Relaxed structures: ZnSe/In0.0625Al0.9375P on GaAs0.34P0.66(110)

Each layer is strained to the substrate's lattice, and an alloy is one quasirandom cell.

Bulk In0.0625Al0.9375P, strained in its (110) plane (In0.0625Al0.9375P), relaxed in r2SCAN+rVV10:
{"group": "Pmm2", "cell": {"a": 7.744, "b": 7.791, "c": 11.018}, "sites": [["Al", "1a", 0, 0, 0.4998], ["Al", "1b", 0, 0.5, 0.4995], ["Al", "1b", 0, 0.5, 0.9996], ["Al", "1c", 0.5, 0, 0.0002], ["Al", "1c", 0.5, 0, 0.5001], ["Al", "1d", 0.5, 0.5, 0.4997], ["Al", "1d", 0.5, 0.5, 0.9998], ["Al", "4i", 0.2517, 0.2521, 0.252], ["Al", "4i", 0.2522, 0.2518, 0.7476], ["In", "1a", 0, 0, 0.9995], ["P", "2e", 0.2501, 0, 0.6251], ["P", "2e", 0.2624, 0, 0.1331], ["P", "2f", 0.2499, 0.5, 0.1252], ["P", "2f", 0.2514, 0.5, 0.6231], ["P", "2g", 0, 0.2501, 0.3753], ["P", "2g", 0, 0.2626, 0.8673], ["P", "2h", 0.5, 0.2499, 0.8753], ["P", "2h", 0.5, 0.2514, 0.3773]]}

A superlattice of the two layers (30 Al, 2 In, 32 P, 32 Se and 32 Zn atoms), relaxed in r2SCAN:
128
Lattice="7.7909 0 0 0 11.018 0 0 0 31.781" pbc="T T T"
Zn 0 0.076 0.917
Zn 3.895 0.084 0.884
Zn 0 5.593 0.883
Zn 3.895 5.595 0.89
Se 1.949 4.092 1
Se 5.842 4.092 1
Se 1.949 9.599 1.003
Se 5.842 9.599 1.003
Se 0 1.296 3.039
Se 3.895 1.291 3.025
Zn 1.949 2.722 3.038
Zn 5.842 2.722 3.038
Se 0 6.799 3.024
Se 3.895 6.799 3.029
Zn 1.948 8.227 3.038
Zn 5.843 8.227 3.038
Se 1.948 4.055 5.073
Se 5.843 4.055 5.073
Zn 0 5.483 5.073
Zn 3.895 5.483 5.073
Se 1.948 9.562 5.073
Se 5.843 9.562 5.073
Zn 0 10.99 5.075
Zn 3.895 10.992 5.073
Se 0 1.302 7.11
Se 3.895 1.298 7.119
Zn 1.949 2.729 7.117
Zn 5.842 2.729 7.117
Se 0 6.806 7.119
Se 3.895 6.807 7.115
Zn 1.948 8.235 7.116
Zn 5.843 8.235 7.116
Zn 0 10.986 9.141
Se 1.949 4.052 9.16
Se 5.842 4.052 9.16
Zn 0 5.481 9.165
Zn 3.895 5.482 9.158
Se 1.948 9.561 9.158
Se 5.843 9.561 9.158
Zn 3.895 10.99 9.165
Se 0 1.295 11.173
Se 3.895 1.29 11.215
Zn 1.949 2.721 11.202
Zn 5.842 2.721 11.202
Se 0 6.808 11.209
Se 3.895 6.818 11.19
Zn 1.946 8.239 11.205
Zn 5.845 8.239 11.205
Se 1.953 4.048 13.237
Se 5.838 4.048 13.237
Zn 0 5.465 13.242
Zn 3.895 5.466 13.206
Zn 0 10.978 13.199
Se 1.947 9.545 13.257
Se 5.844 9.545 13.257
Zn 3.895 10.976 13.257
Se 0 1.41 15.15
Se 3.895 1.327 15.3
Se 0 6.818 15.292
Se 3.895 6.783 15.266
Zn 1.957 2.85 15.382
Zn 5.834 2.85 15.382
Zn 1.964 8.291 15.366
Zn 5.827 8.291 15.366
P 1.947 4.169 17.29
P 5.844 4.169 17.29
Al 0 5.489 17.343
Al 3.895 5.485 17.334
P 2.052 9.584 17.275
P 5.738 9.584 17.275
In 0 10.985 17.339
Al 3.895 11.002 17.336
P 3.895 1.429 19.212
Al 1.965 2.824 19.228
Al 5.826 2.824 19.228
P 0 6.941 19.212
P 3.895 6.915 19.22
Al 1.963 8.285 19.227
Al 5.828 8.285 19.227
P 0 1.519 19.302
Al 0 0.048 21.148
Al 3.895 0.041 21.145
Al 0 5.555 21.145
Al 3.895 5.55 21.146
P 1.946 9.69 21.147
P 5.845 9.69 21.147
P 1.958 4.202 21.152
P 5.833 4.202 21.152
P 0 1.509 22.992
P 3.895 1.426 23.076
Al 1.963 2.82 23.071
Al 5.828 2.82 23.071
P 0 6.936 23.075
P 3.895 6.913 23.068
Al 1.961 8.284 23.064
Al 5.83 8.284 23.064
In 0 0.042 25.033
Al 3.895 0.042 25.008
P 1.947 4.182 25.016
P 5.844 4.182 25.016
Al 3.895 5.548 25.013
Al 0 5.553 25.006
P 2.047 9.603 25.016
P 5.744 9.603 25.016
P 3.895 1.434 26.933
P 0 6.933 26.936
Al 1.964 2.829 26.967
Al 5.826 2.829 26.967
P 3.895 6.9 26.963
Al 1.964 8.277 26.962
Al 5.827 8.277 26.962
P 0 1.521 27.067
Al 0 0.054 28.911
Al 3.895 0.051 28.864
P 1.952 4.205 28.898
P 5.839 4.205 28.898
Al 0 5.562 28.874
Al 3.895 5.559 28.907
P 1.947 9.704 28.868
P 5.844 9.704 28.868
Al 1.946 8.265 30.743
Al 5.845 8.265 30.743
P 0 1.425 30.823
P 3.895 1.427 30.78
Al 1.945 2.742 30.75
Al 5.846 2.742 30.75
P 0 6.946 30.784
P 3.895 6.955 30.799
